Relaxed point defects in Ba2F2S (P-3m1)

Each is one defect in a periodic cell, named by the atoms that it adds and removes. Nearby atoms may have rearranged, and its site needn't be the most stable one. Unless it was free, the lattice is the bulk crystal's, which may come from another functional.

One F vacancy (Ba20F19S10, charge -1, atomic moments summing to 0.5 μB), relaxed in r2SCAN:
49
Lattice="6.6536 -3.8415 7.339 8.8715 0 -7.339 4.4358 7.683 7.339" pbc="T T T"
F 11.116 -1.303 -2.791
Ba 13.312 -2.572 -1.874
Ba 11.173 1.243 -1.879
Ba 6.613 1.329 -1.922
S 4.435 -0.005 0.002
S 8.888 0.038 -0.003
S 13.339 -0.007 -0.024
S 11.079 3.812 -0.015
S 6.646 3.855 0.047
S 13.294 7.671 0.013
Ba 6.672 -1.268 1.861
Ba 11.161 -1.252 1.923
Ba 15.478 -1.244 1.926
Ba 13.306 2.494 1.925
Ba 4.422 2.561 1.876
Ba 8.85 2.575 1.864
Ba 11.086 6.357 1.867
F 15.607 1.42 2.735
F 13.299 -2.696 2.756
F 8.861 -2.548 2.792
F 2.227 1.239 2.788
F 6.642 1.272 2.783
F 10.998 1.326 2.762
F 8.859 5.134 2.789
F 13.314 5.125 2.78
F 6.657 -1.292 4.543
F 17.766 2.587 4.537
F 10.982 -1.346 4.578
F 4.487 2.551 4.55
F 8.886 2.563 4.555
F 13.286 2.694 4.579
F 6.649 6.39 4.558
F 11.075 6.391 4.555
Ba 11.162 1.242 5.412
Ba 15.469 1.303 5.404
Ba 8.836 -2.582 5.479
Ba 6.686 1.273 5.462
Ba 4.409 5.106 5.464
Ba 8.876 5.117 5.458
Ba 13.312 5.181 5.466
S 8.881 -0.002 7.344
S 6.648 3.836 7.325
S 11.108 3.849 7.32
S 15.524 3.854 7.344
Ba 8.91 2.572 9.198
Ba 13.317 2.581 9.213
Ba 6.645 6.391 9.212
F 11.107 1.295 10.124
F 8.884 5.138 10.111

One F vacancy (Ba20F19S10, charge -2, atomic moments summing to 0.8 μB), relaxed in r2SCAN:
49
Lattice="6.6536 -3.8415 7.339 8.8715 0 -7.339 4.4358 7.683 7.339" pbc="T T T"
F 11.178 -1.345 -2.78
Ba 13.335 -2.549 -1.855
Ba 6.634 1.279 -1.949
Ba 11.114 1.275 -1.948
S 4.435 -0.01 -0.004
S 13.33 -0.005 -0.009
S 8.864 0.052 0.039
S 11.054 3.827 0.023
S 6.674 3.852 0.023
Ba 6.648 -1.267 1.863
Ba 11.117 -1.232 1.893
Ba 13.275 2.497 1.901
Ba 4.423 2.595 1.897
Ba 8.845 2.589 1.875
Ba 11.125 6.4 1.898
Ba 15.533 -1.292 1.991
F 13.13 -2.658 2.742
F 2.4 1.173 2.73
F 15.532 1.49 2.735
F 8.848 -2.554 2.792
F 6.649 1.27 2.797
F 10.998 1.326 2.781
F 13.307 5.041 2.755
F 8.855 5.142 2.802
F 6.677 -1.29 4.544
F 6.646 6.387 4.547
F 10.991 -1.317 4.562
F 4.554 2.525 4.557
F 8.889 2.556 4.567
F 13.282 2.689 4.577
F 17.775 2.658 4.552
F 10.999 6.332 4.571
Ba 11.17 1.249 5.429
Ba 15.522 1.332 5.389
Ba 4.358 5.068 5.435
Ba 13.314 5.24 5.424
Ba 8.857 -2.59 5.482
Ba 6.686 1.256 5.485
Ba 8.84 5.102 5.478
S 8.894 -0.011 7.326
S 6.633 3.823 7.325
S 11.105 3.849 7.324
S 15.528 3.873 7.328
S 4.436 7.658 7.331
Ba 8.896 2.523 9.234
Ba 13.346 2.594 9.193
Ba 6.614 6.383 9.24
F 11.172 1.344 10.103
F 8.889 5.121 10.118

One S vacancy (Ba20F20S9, charge +2), loosely relaxed in r2SCAN:
49
Lattice="6.6536 -3.8415 7.339 8.8715 0 -7.339 4.4358 7.683 7.339" pbc="T T T"
F 11.131 -1.296 -2.783
F 8.901 2.625 -2.737
Ba 13.232 -2.509 -1.933
Ba 6.702 1.276 -1.881
Ba 11.071 1.283 -1.872
S 4.378 -0.028 -0.023
S 8.89 -0.005 -0.003
S 13.365 -0.021 -0.009
S 6.659 3.839 -0.004
S 11.123 3.907 0.008
Ba 11.149 -1.253 1.836
Ba 4.434 2.506 1.82
Ba 6.681 -1.294 1.868
Ba 8.856 2.538 1.888
Ba 13.288 2.602 1.886
Ba 15.54 -1.093 1.992
Ba 10.929 6.325 2.003
F 13.486 -2.641 2.696
F 8.929 -2.538 2.726
F 2.064 1.202 2.707
F 13.285 5.29 2.708
F 6.648 1.225 2.78
F 11.1 1.3 2.764
F 15.554 1.35 2.826
F 8.797 5.13 2.829
F 11.172 -1.292 4.503
F 4.414 2.489 4.506
F 6.681 -1.45 4.624
F 8.867 2.539 4.569
F 13.318 2.614 4.554
F 17.907 2.639 4.625
F 11.039 6.376 4.606
F 6.483 6.48 4.639
Ba 9.038 -2.486 5.33
Ba 4.428 4.933 5.339
Ba 6.68 1.236 5.45
Ba 11.109 1.299 5.446
Ba 15.534 1.336 5.511
Ba 8.82 5.093 5.496
Ba 13.287 5.134 5.465
S 8.844 -0.069 7.327
S 11.078 3.846 7.336
S 6.602 3.862 7.342
S 15.587 3.866 7.363
Ba 8.898 2.554 9.207
Ba 13.264 2.56 9.216
Ba 6.735 6.347 9.265
F 11.066 1.214 10.069
F 8.836 5.136 10.115

One S vacancy (Ba20F20S9, charge +1, atomic moments summing to 0.2 μB), loosely relaxed in r2SCAN:
49
Lattice="6.6536 -3.8415 7.339 8.8715 0 -7.339 4.4358 7.683 7.339" pbc="T T T"
F 11.132 -1.302 -2.783
F 8.887 2.584 -2.776
Ba 13.294 -2.547 -1.898
Ba 6.674 1.277 -1.879
Ba 11.085 1.281 -1.88
S 4.408 -0.013 -0.01
S 8.888 -0.002 0
S 13.332 -0.013 -0.001
S 6.657 3.84 -0.003
S 11.104 3.873 0.004
Ba 6.667 -1.287 1.871
Ba 11.11 -1.269 1.867
Ba 15.531 -1.223 1.917
Ba 4.439 2.539 1.857
Ba 8.866 2.551 1.882
Ba 13.302 2.576 1.884
Ba 11.04 6.383 1.926
F 2.158 1.245 2.749
F 8.894 -2.55 2.767
F 13.371 -2.584 2.75
F 6.649 1.257 2.779
F 11.094 1.289 2.773
F 15.538 1.282 2.786
F 8.866 5.14 2.785
F 13.3 5.194 2.753
F 11.102 -1.301 4.548
F 4.429 2.558 4.546
F 6.667 -1.355 4.581
F 8.873 2.55 4.56
F 13.319 2.582 4.555
F 17.81 2.594 4.583
F 6.597 6.424 4.583
F 11.073 6.39 4.567
Ba 8.928 -2.544 5.408
Ba 6.664 1.263 5.45
Ba 4.436 5.062 5.416
Ba 11.101 1.288 5.451
Ba 15.529 1.299 5.475
Ba 8.858 5.108 5.467
Ba 13.3 5.126 5.462
S 8.863 -0.034 7.331
S 11.081 3.841 7.335
S 6.636 3.852 7.336
S 15.559 3.852 7.344
Ba 8.883 2.557 9.212
Ba 13.292 2.562 9.213
Ba 6.673 6.386 9.23
F 11.081 1.254 10.109
F 8.835 5.141 10.116

One Ba vacancy (Ba19F20S10, charge -2), loosely relaxed in r2SCAN:
49
Lattice="6.6536 -3.8415 7.339 8.8715 0 -7.339 4.4358 7.683 7.339" pbc="T T T"
F 11.049 -1.369 -2.783
F 8.82 2.577 -2.566
Ba 6.65 1.294 -1.915
Ba 11.039 1.285 -1.947
Ba 13.334 -2.554 -1.83
S 13.218 0.03 -0.074
S 4.447 -0.018 -0.031
S 8.835 -0.035 -0.001
S 11.089 3.846 -0.015
Ba 13.311 2.508 1.838
Ba 8.86 2.559 1.839
Ba 11.14 6.421 1.847
Ba 6.636 -1.271 1.886
Ba 11.114 -1.261 1.863
Ba 4.397 2.574 1.86
F 8.848 -2.543 2.807
F 6.657 1.28 2.79
F 11.061 1.3 2.759
F 8.88 5.12 2.754
F 13.299 5.09 2.764
F 12.861 -2.821 2.913
F 2.634 1.015 2.879
F 15.518 1.766 2.899
F 4.473 2.59 4.545
F 8.873 2.585 4.512
F 6.7 6.401 4.528
F 6.655 -1.29 4.558
F 11.066 -1.223 4.565
F 17.799 2.548 4.563
F 13.258 2.567 4.561
F 11.129 6.331 4.562
Ba 11.079 1.296 5.446
Ba 15.53 1.264 5.414
Ba 4.454 5.107 5.44
Ba 8.886 5.124 5.432
Ba 13.316 5.1 5.445
Ba 8.845 -2.53 5.528
Ba 6.635 1.234 5.512
S 8.927 0.047 7.289
S 13.3 0.03 7.345
S 6.686 3.835 7.295
S 15.514 3.825 7.322
S 11.094 3.863 7.348
S 4.454 7.605 7.283
Ba 8.868 2.523 9.211
Ba 13.324 2.583 9.215
Ba 6.629 6.387 9.204
F 11.117 1.3 10.102
F 8.88 5.116 10.13

One Ba vacancy (Ba19F20S10, charge -1, atomic moments summing to 0.6 μB), loosely relaxed in r2SCAN:
49
Lattice="6.6536 -3.8415 7.339 8.8715 0 -7.339 4.4358 7.683 7.339" pbc="T T T"
F 11.065 -1.35 -2.766
F 8.836 2.569 -2.567
Ba 11.025 1.299 -1.958
Ba 13.305 -2.567 -1.869
Ba 6.655 1.29 -1.912
S 13.261 0.017 -0.054
S 4.44 -0.014 -0.032
S 8.859 -0.026 0.001
S 11.115 3.849 -0.021
Ba 8.87 2.563 1.832
Ba 6.638 -1.276 1.876
Ba 11.092 -1.282 1.885
Ba 4.421 2.548 1.871
Ba 13.317 2.552 1.865
Ba 11.099 6.409 1.884
F 8.846 -2.552 2.789
F 6.664 1.282 2.773
F 11.074 1.299 2.75
F 8.87 5.109 2.76
F 13.305 5.113 2.766
F 12.869 -2.811 2.914
F 2.614 1.03 2.874
F 15.523 1.77 2.901
F 8.872 2.564 4.516
F 6.675 6.399 4.531
F 6.658 -1.288 4.566
F 11.048 -1.218 4.577
F 4.471 2.588 4.554
F 13.247 2.566 4.564
F 17.816 2.56 4.578
F 11.124 6.33 4.574
Ba 11.091 1.307 5.426
Ba 15.527 1.264 5.419
Ba 4.457 5.094 5.425
Ba 8.886 5.123 5.437
Ba 8.879 -2.561 5.465
Ba 6.643 1.268 5.454
Ba 13.315 5.103 5.453
S 8.88 0.013 7.305
S 13.277 0.022 7.336
S 6.676 3.834 7.291
S 11.081 3.842 7.345
S 15.526 3.829 7.321
S 4.452 7.655 7.307
Ba 8.868 2.549 9.231
Ba 13.318 2.571 9.203
Ba 6.656 6.381 9.223
F 11.102 1.279 10.098
F 8.881 5.117 10.129

One interstitial F atom (Ba20F21S10, charge +1), loosely relaxed in r2SCAN:
51
Lattice="6.6536 -3.8415 7.339 8.8715 0 -7.339 4.4358 7.683 7.339" pbc="T T T"
F 11.134 -1.34 -2.817
F 8.88 2.567 -2.836
Ba 6.679 1.171 -1.989
Ba 13.375 -2.584 -1.946
Ba 11.055 1.23 -1.874
S 4.475 -0.047 -0.057
S 11.084 3.826 -0.062
S 8.852 0.013 -0.016
S 13.322 -0.026 -0.047
Ba 15.5 -1.312 1.834
Ba 11.149 -1.222 1.84
Ba 13.332 2.531 1.832
Ba 11.15 6.359 1.81
Ba 6.667 -1.271 1.852
Ba 8.859 2.582 1.875
Ba 4.255 2.26 1.954
F 13.297 -2.61 2.72
F 11.076 1.317 2.743
F 15.587 1.289 2.696
F 8.903 5.145 2.746
F 13.329 5.058 2.745
F 8.933 -2.367 2.812
F 2.062 1.135 2.801
F 6.642 1.279 2.75
F 6.689 -1.291 4.523
F 11.191 -1.265 4.547
F 8.926 2.526 4.526
F 13.372 2.493 4.538
F 11.138 6.349 4.494
F 4.399 2.506 4.563
F 6.695 6.442 4.553
Ba 15.679 1.322 5.316
Ba 6.677 1.243 5.429
Ba 11.117 1.282 5.422
Ba 4.551 5.055 5.405
Ba 8.914 5.09 5.42
Ba 13.357 5.089 5.414
Ba 8.909 -2.528 5.47
F 13.688 -0.187 6.26
S 6.7 3.792 7.292
S 11.174 3.849 7.335
S 15.607 3.844 7.267
S 4.475 7.627 7.275
S 8.913 -0.037 7.355
S 12.874 0.259 7.853
Ba 8.931 2.549 9.083
Ba 6.653 6.305 9.18
Ba 13.504 2.865 9.284
F 11.785 0.884 9.688
F 8.901 5.081 10.063
F 9.069 2.461 11.726

One interstitial S atom (Ba20F20S11, charge -2), loosely relaxed in r2SCAN:
51
Lattice="6.6536 -3.8415 7.339 8.8715 0 -7.339 4.4358 7.683 7.339" pbc="T T T"
S 8.875 -0.001 -3.678
F 11.342 -1.439 -2.71
F 8.865 2.869 -2.713
Ba 11.034 1.241 -1.968
Ba 6.711 1.259 -1.973
Ba 13.398 -2.614 -1.859
S 13.309 -0.057 -0.028
S 4.438 -0.003 -0.003
S 11.093 3.839 -0.001
S 8.811 0.038 0.107
Ba 4.54 2.6 1.837
Ba 6.617 -1.278 1.867
Ba 11.002 -1.232 1.85
Ba 13.299 2.438 1.852
Ba 8.875 2.607 1.865
Ba 15.538 -1.363 1.958
Ba 11.149 6.436 1.964
F 13.052 -2.416 2.704
F 2.486 1.439 2.702
F 13.312 4.812 2.702
F 8.83 -2.565 2.788
F 6.679 1.284 2.79
F 11.044 1.307 2.786
F 15.55 1.318 2.774
F 8.795 5.114 2.797
F 6.7 -1.278 4.543
F 11.045 -1.229 4.549
F 17.789 2.53 4.542
F 4.515 2.567 4.538
F 6.635 6.398 4.541
F 8.863 2.536 4.56
F 13.285 2.515 4.554
F 10.834 6.23 4.63
Ba 13.3 5.2 5.373
Ba 8.911 -2.567 5.467
Ba 6.645 1.245 5.468
Ba 11.097 1.29 5.456
Ba 15.538 1.399 5.481
Ba 4.437 5.077 5.468
Ba 8.774 5.078 5.496
S 4.504 7.636 7.247
S 8.887 0.001 7.337
S 13.335 0.052 7.312
S 11.077 3.834 7.347
S 6.625 3.787 7.364
S 15.524 3.894 7.374
Ba 8.866 2.548 9.216
Ba 13.32 2.592 9.203
Ba 6.605 6.42 9.308
F 11.104 1.3 10.114
F 8.917 5.068 10.119

One interstitial S atom (Ba20F20S11, charge -1, atomic moments summing to 0.7 μB), loosely relaxed in r2SCAN:
51
Lattice="6.6536 -3.8415 7.339 8.8715 0 -7.339 4.4358 7.683 7.339" pbc="T T T"
S 8.873 -0.003 -3.672
F 11.176 -1.347 -2.783
F 8.879 2.828 -2.737
Ba 13.322 -2.566 -1.886
Ba 6.7 1.264 -1.879
Ba 11.056 1.3 -1.931
S 4.438 -0.002 -0.003
S 13.311 -0.04 -0.024
S 11.091 3.839 -0.003
S 8.866 -0.001 0.083
Ba 6.636 -1.284 1.882
Ba 11.077 -1.28 1.881
Ba 15.583 -1.312 1.918
Ba 13.307 2.466 1.867
Ba 4.516 2.598 1.862
Ba 8.88 2.571 1.876
Ba 11.127 6.378 1.925
F 2.455 1.414 2.732
F 13.304 4.851 2.731
F 8.855 -2.565 2.787
F 13.223 -2.501 2.777
F 6.674 1.278 2.789
F 11.065 1.278 2.788
F 15.549 1.302 2.766
F 8.818 5.105 2.774
F 17.77 2.559 4.544
F 6.639 6.402 4.545
F 6.675 -1.28 4.55
F 11.095 -1.272 4.565
F 8.867 2.534 4.556
F 13.285 2.533 4.566
F 4.494 2.573 4.559
F 10.857 6.263 4.602
Ba 13.253 5.148 5.417
Ba 8.893 -2.562 5.454
Ba 6.65 1.259 5.465
Ba 11.095 1.277 5.455
Ba 15.528 1.37 5.466
Ba 4.432 5.107 5.457
Ba 8.795 5.08 5.472
S 8.89 0.005 7.33
S 13.337 0.024 7.32
S 11.075 3.833 7.344
S 6.628 3.813 7.354
S 15.526 3.878 7.357
Ba 8.87 2.561 9.218
Ba 13.316 2.578 9.208
Ba 6.611 6.415 9.214
F 11.101 1.302 10.118
F 8.868 5.111 10.109
S 11.099 3.837 14.59

One interstitial Ba atom (Ba21F20S10, charge +1, atomic moments summing to 0.4 μB), loosely relaxed in r2SCAN:
51
Lattice="6.6536 -3.8415 7.339 8.8715 0 -7.339 4.4358 7.683 7.339" pbc="T T T"
S 8.877 0.016 -7.155
Ba 8.874 -0.002 -3.671
F 11.05 -1.284 -2.86
F 8.853 2.502 -2.861
Ba 13.299 -2.557 -1.865
Ba 11.289 1.393 -1.768
Ba 6.449 1.438 -1.748
S 8.87 -0.021 -0.19
S 4.438 -0.001 -0.004
S 13.336 0.01 0.002
S 11.09 3.839 -0.003
Ba 15.551 -1.03 1.744
Ba 8.861 2.52 1.83
Ba 10.894 6.285 1.763
Ba 6.709 -1.28 1.863
Ba 11.102 -1.289 1.86
Ba 4.416 2.576 1.912
Ba 13.3 2.604 1.887
F 6.663 1.264 2.725
F 11.071 1.27 2.727
F 8.876 -2.543 2.773
F 2.181 1.25 2.814
F 15.552 1.378 2.787
F 8.783 5.051 2.783
F 13.352 -2.565 2.858
F 13.332 5.176 2.857
F 10.981 -1.264 4.543
F 13.283 2.457 4.548
F 8.879 2.556 4.507
F 11.134 6.424 4.521
F 6.652 -1.303 4.561
F 4.53 2.626 4.552
F 17.764 2.568 4.605
F 6.647 6.415 4.607
Ba 15.538 1.233 5.448
Ba 6.698 1.285 5.403
Ba 11.055 1.284 5.421
Ba 8.894 5.103 5.424
Ba 8.82 -2.567 5.47
Ba 4.45 5.159 5.505
Ba 13.285 4.866 5.592
S 8.907 0.011 7.316
S 6.684 3.786 7.308
S 15.498 3.828 7.332
S 13.28 0.052 7.362
S 11.057 3.824 7.357
Ba 6.863 6.24 9.081
Ba 8.908 2.554 9.252
Ba 13.267 2.552 9.269
F 8.982 5.102 10.129
F 11.087 1.281 10.168

F in place of one S atom (Ba20F21S9, charge +1), relaxed in r2SCAN:
50
Lattice="6.6536 -3.8415 7.339 8.8715 0 -7.339 4.4358 7.683 7.339" pbc="T T T"
F 11.15 -1.304 -2.799
F 8.884 2.56 -2.812
Ba 13.315 -2.56 -1.874
Ba 6.66 1.278 -1.887
Ba 11.094 1.283 -1.886
S 4.41 0.001 0
S 8.881 -0.003 -0.013
S 13.328 -0.029 -0.002
S 6.656 3.835 -0.004
S 11.119 3.868 -0.003
Ba 6.658 -1.288 1.882
Ba 11.08 -1.28 1.886
Ba 15.529 -1.269 1.868
Ba 4.446 2.571 1.882
Ba 8.872 2.559 1.879
Ba 13.309 2.556 1.877
Ba 11.082 6.399 1.872
F 13.364 -2.588 2.726
F 2.167 1.252 2.734
F 13.31 5.193 2.728
F 8.866 -2.562 2.811
F 15.541 1.238 2.765
F 6.644 1.267 2.79
F 11.095 1.277 2.779
F 8.912 5.162 2.77
F 13.323 2.573 4.543
F 11.102 6.398 4.531
F 6.653 -1.34 4.605
F 11.057 -1.328 4.571
F 4.428 2.613 4.572
F 8.874 2.559 4.559
F 17.795 2.597 4.597
F 6.624 6.418 4.601
Ba 8.863 -2.576 5.479
Ba 6.657 1.29 5.457
Ba 11.095 1.277 5.459
Ba 15.523 1.277 5.459
Ba 4.443 5.141 5.476
Ba 8.888 5.114 5.457
Ba 13.314 5.122 5.453
S 8.848 -0.026 7.344
S 11.087 3.844 7.337
S 15.568 3.85 7.334
S 6.645 3.859 7.341
F 4.503 7.662 7.265
Ba 8.884 2.567 9.221
Ba 13.305 2.564 9.221
Ba 6.653 6.407 9.193
F 8.818 5.152 10.127
F 11.087 1.288 10.151

F in place of one Ba atom (Ba19F21S10, charge -1), loosely relaxed in r2SCAN:
50
Lattice="6.6536 -3.8415 7.339 8.8715 0 -7.339 4.4358 7.683 7.339" pbc="T T T"
F 11.121 -1.323 -2.742
F 8.831 2.583 -2.59
Ba 10.994 1.354 -2.061
Ba 13.347 -2.656 -1.855
Ba 6.687 1.265 -1.861
S 4.483 -0.04 0.004
S 8.995 -0.023 0.042
S 13.04 -0.009 0.025
S 6.696 3.841 0.036
S 11.143 3.794 -0.004
S 13.306 7.568 -0.022
F 14.71 -0.391 0.127
Ba 6.646 -1.288 1.912
Ba 4.443 2.556 1.86
Ba 8.933 2.554 1.862
Ba 11.154 6.413 1.897
Ba 13.331 2.608 1.957
Ba 11.002 -1.385 2.067
F 2.605 1.04 2.822
F 11.137 1.242 2.8
F 6.722 1.271 2.78
F 8.919 5.1 2.793
F 13.335 5.104 2.825
F 12.93 -2.795 2.949
F 8.802 -2.584 2.893
F 15.52 1.74 2.927
F 8.909 2.553 4.54
F 6.607 -1.269 4.6
F 4.492 2.503 4.579
F 17.816 2.532 4.59
F 13.3 2.588 4.617
F 11.168 6.339 4.614
F 6.719 6.369 4.573
F 11.078 -1.283 4.677
Ba 6.755 1.278 5.451
Ba 11.136 1.28 5.494
Ba 15.552 1.265 5.461
Ba 4.486 5.071 5.464
Ba 8.921 5.115 5.468
Ba 13.361 5.116 5.508
Ba 8.824 -2.56 5.61
S 8.982 0.043 7.298
S 6.684 3.777 7.321
S 15.551 3.83 7.383
S 11.133 3.852 7.387
Ba 8.888 2.488 9.227
Ba 6.663 6.369 9.218
Ba 13.337 2.536 9.258
F 11.133 1.256 10.132
F 8.903 5.083 10.151

F in place of one Ba atom (Ba19F21S10, charge -3), loosely relaxed in r2SCAN:
50
Lattice="6.6536 -3.8415 7.339 8.8715 0 -7.339 4.4358 7.683 7.339" pbc="T T T"
F 11.157 3.878 -3.488
F 10.985 -1.414 -2.837
F 8.644 2.489 -2.633
Ba 10.995 1.438 -2.099
Ba 13.279 -2.507 -1.877
Ba 6.541 1.24 -1.925
S 4.385 -0.053 -0.059
S 8.79 -0.04 -0.062
S 13.125 0.067 -0.123
S 11.019 3.84 0.036
Ba 6.577 -1.3 1.838
Ba 11.052 -1.27 1.796
Ba 8.789 2.523 1.806
Ba 13.226 2.509 1.793
Ba 11.09 6.416 1.814
Ba 4.282 2.61 1.916
F 8.809 -2.556 2.749
F 6.626 1.229 2.748
F 10.996 1.256 2.73
F 8.844 5.081 2.733
F 13.224 5.071 2.728
F 2.732 0.835 2.844
F 12.736 -2.859 2.894
F 15.444 2.053 2.902
F 6.633 -1.332 4.512
F 10.998 -1.249 4.516
F 4.607 2.5 4.548
F 8.845 2.543 4.479
F 13.187 2.527 4.518
F 11.077 6.289 4.531
F 6.679 6.376 4.478
F 17.799 2.728 4.574
Ba 15.631 1.169 5.273
Ba 4.312 5.029 5.33
Ba 11.057 1.256 5.418
Ba 8.825 5.074 5.411
Ba 13.282 5.06 5.399
Ba 8.796 -2.603 5.479
Ba 6.631 1.179 5.485
S 8.903 -0.019 7.233
S 6.646 3.767 7.23
S 15.5 3.796 7.249
S 4.401 7.552 7.249
S 13.264 -0.004 7.299
S 11.052 3.819 7.312
Ba 6.591 6.27 9.149
Ba 13.348 2.576 9.151
Ba 8.866 2.39 9.256
F 11.227 1.35 10.02
F 8.859 5.091 10.078

F in place of one Ba atom (Ba19F21S10, charge -2, atomic moments summing to 0.6 μB), loosely relaxed in r2SCAN:
50
Lattice="6.6536 -3.8415 7.339 8.8715 0 -7.339 4.4358 7.683 7.339" pbc="T T T"
F 11.159 3.885 -3.478
F 10.994 -1.393 -2.822
F 8.65 2.493 -2.616
Ba 10.975 1.46 -2.109
Ba 13.245 -2.504 -1.909
Ba 6.547 1.241 -1.921
S 4.371 -0.053 -0.056
S 8.815 -0.039 -0.063
S 13.15 0.06 -0.121
S 11.043 3.857 0.034
Ba 6.584 -1.305 1.828
Ba 11.042 -1.283 1.811
Ba 8.795 2.523 1.8
Ba 13.23 2.539 1.814
Ba 4.308 2.584 1.919
Ba 11.046 6.399 1.857
F 8.813 -2.564 2.735
F 6.627 1.228 2.743
F 11.007 1.26 2.723
F 8.832 5.074 2.74
F 13.233 5.094 2.73
F 2.696 0.854 2.832
F 12.767 -2.838 2.889
F 15.447 1.991 2.878
F 6.635 -1.336 4.52
F 10.985 -1.244 4.524
F 8.84 2.525 4.484
F 13.189 2.535 4.517
F 11.066 6.291 4.546
F 6.647 6.372 4.484
F 4.603 2.494 4.552
F 17.819 2.735 4.587
Ba 15.624 1.176 5.277
Ba 4.308 5.003 5.304
Ba 8.84 -2.619 5.418
Ba 6.641 1.2 5.445
Ba 11.071 1.274 5.4
Ba 8.82 5.071 5.42
Ba 13.278 5.067 5.411
S 8.875 -0.061 7.236
S 6.621 3.777 7.236
S 15.516 3.802 7.249
S 13.244 -0.01 7.299
S 11.038 3.809 7.314
S 4.407 7.61 7.268
Ba 13.339 2.566 9.137
Ba 6.624 6.262 9.178
Ba 8.871 2.399 9.271
F 11.219 1.33 10.009
F 8.863 5.078 10.077

S in place of one F atom (Ba20F19S11, charge -1), loosely relaxed in r2SCAN:
50
Lattice="6.6536 -3.8415 7.339 8.8715 0 -7.339 4.4358 7.683 7.339" pbc="T T T"
F 11.125 -1.356 -2.766
S 8.871 2.567 -2.776
Ba 13.321 -2.564 -1.864
Ba 6.497 1.197 -1.86
Ba 11.233 1.202 -1.875
S 4.368 -0.07 0.04
S 13.356 -0.005 0.025
S 11.149 3.873 0.041
S 8.859 -0.054 0.059
Ba 15.571 -1.301 1.704
Ba 8.872 2.57 1.783
Ba 6.646 -1.284 1.887
Ba 11.086 -1.254 1.914
Ba 4.447 2.559 1.879
Ba 13.313 2.57 1.89
Ba 11.082 6.402 1.894
F 13.143 -2.651 2.743
F 2.383 1.169 2.719
F 15.543 1.474 2.722
F 8.839 -2.569 2.813
F 6.662 1.268 2.766
F 11.089 1.311 2.762
F 8.849 5.126 2.767
F 13.304 5.135 2.8
F 4.531 2.552 4.548
F 8.888 2.554 4.506
F 6.657 -1.287 4.575
F 11.01 -1.266 4.575
F 13.273 2.635 4.563
F 17.802 2.617 4.557
F 11.053 6.33 4.566
F 6.655 6.391 4.555
Ba 6.703 1.281 5.438
Ba 11.12 1.289 5.434
Ba 4.423 5.088 5.449
Ba 8.854 5.088 5.441
Ba 8.861 -2.584 5.465
Ba 15.529 1.47 5.476
Ba 13.298 5.169 5.472
S 8.923 0.017 7.295
S 6.662 3.829 7.314
S 11.083 3.85 7.332
S 4.441 7.622 7.307
S 13.255 0.047 7.383
S 15.514 3.923 7.392
Ba 8.885 2.557 9.217
Ba 13.301 2.568 9.22
Ba 6.639 6.367 9.241
F 11.079 1.286 10.125
F 8.872 5.11 10.133

S in place of one Ba atom (Ba19F20S11, charge +2), loosely relaxed in r2SCAN:
50
Lattice="6.6536 -3.8415 7.339 8.8715 0 -7.339 4.4358 7.683 7.339" pbc="T T T"
F 11.149 -1.223 -2.732
F 8.777 2.631 -2.656
Ba 10.879 1.389 -2.057
Ba 13.235 -2.563 -1.958
Ba 6.631 1.299 -1.915
S 4.361 -0.016 -0.071
S 8.903 0.008 -0.021
S 11.156 3.869 -0.035
S 15.505 -3.186 0.329
S 13.907 -0.302 0.354
S 15.556 -1.277 1.106
Ba 6.65 -1.283 1.807
Ba 8.887 2.57 1.799
Ba 11.039 -1.289 1.923
Ba 4.445 2.467 1.871
Ba 13.349 2.667 1.925
Ba 11.001 6.404 1.957
F 8.843 -2.572 2.722
F 6.655 1.274 2.723
F 11.163 1.301 2.687
F 13.314 5.219 2.734
F 2.406 1.147 2.763
F 8.829 5.099 2.762
F 12.841 -2.779 2.917
F 15.556 1.86 2.948
F 8.882 2.459 4.528
F 6.542 6.393 4.544
F 6.647 -1.283 4.578
F 10.882 -1.163 4.619
F 4.443 2.438 4.581
F 13.248 2.63 4.567
F 17.965 2.661 4.632
F 11.082 6.333 4.592
Ba 8.884 -2.639 5.322
Ba 6.68 1.317 5.326
Ba 4.441 4.959 5.35
Ba 15.509 1.296 5.445
Ba 11.175 1.355 5.357
Ba 8.867 5.103 5.433
Ba 13.305 5.159 5.462
S 13.218 0.012 7.319
S 6.645 3.822 7.262
S 11.05 3.805 7.315
S 15.551 3.877 7.306
S 8.326 -0.327 7.624
Ba 13.284 2.537 9.161
Ba 8.879 2.611 9.274
Ba 6.689 6.401 9.255
F 11.016 1.166 10.049
F 8.859 5.143 10.101

S in place of one Ba atom (Ba19F20S11, charge -2), loosely relaxed in r2SCAN:
50
Lattice="6.6536 -3.8415 7.339 8.8715 0 -7.339 4.4358 7.683 7.339" pbc="T T T"
F 11.186 -1.324 -2.736
F 8.906 2.515 -2.698
Ba 6.623 1.3 -2.076
Ba 11.061 1.278 -1.943
S 4.496 0.003 -0.065
S 8.875 -0.036 -0.072
S 11.105 3.836 -0.055
S 13.31 -0.073 0.085
Ba 6.668 -1.256 1.838
Ba 4.418 2.556 1.839
Ba 8.871 2.559 1.779
Ba 11.112 6.427 1.823
Ba 11.046 -1.323 1.933
Ba 13.335 2.573 1.904
S 14.094 -0.52 2.003
F 11.027 1.308 2.727
F 8.919 5.044 2.716
F 13.296 5.133 2.741
F 8.795 -2.54 2.798
F 6.687 1.288 2.773
F 2.652 0.98 2.891
F 15.575 2.975 3.228
F 11.8 -3.475 3.251
F 6.647 -1.285 4.539
F 17.923 2.418 4.52
F 8.877 2.596 4.476
F 11.282 6.321 4.523
F 6.732 6.394 4.516
F 11.024 -1.158 4.587
F 4.486 2.485 4.58
F 13.187 2.539 4.568
Ba 15.517 1.267 5.253
Ba 11.068 1.313 5.433
Ba 17.811 4.944 5.397
Ba 13.412 5.049 5.4
Ba 4.542 5.058 5.426
Ba 8.984 5.189 5.364
Ba 8.887 -2.558 5.496
Ba 6.743 1.253 5.454
S 6.764 3.799 7.225
S 15.586 3.791 7.234
S 4.486 7.521 7.232
S 13.333 0.021 7.258
S 8.953 0.061 7.272
S 11.145 3.874 7.346
Ba 8.908 2.556 9.186
Ba 13.435 2.601 9.206
Ba 6.687 6.311 9.214
F 11.196 1.277 10.079
F 8.978 5.125 10.095
